Relaxed crystal structures

ScNbC2 (I41/amd), relaxed in r2SCAN:
{"group": "I4_1/amd", "origin": 2, "cell": {"a": 4.527, "c": 9.135}, "sites": [["Sc", "4a", 0, 0.75, 0.125], ["Nb", "4b", 0, 0.25, 0.375], ["C", "8e", 0, 0.25, 0.1315]]}

ScTaC2 (Pnma), relaxed in r2SCAN:
{"group": "Pnma", "cell": {"a": 5.538, "b": 3.331, "c": 10.836}, "sites": [["Sc", "4c", 0.0842, 0.25, 0.139], ["Ta", "4c", 0.3961, 0.25, 0.8942], ["C", "4c", 0.137, 0.25, 0.7551], ["C", "4c", 0.7399, 0.25, 0.009]]}
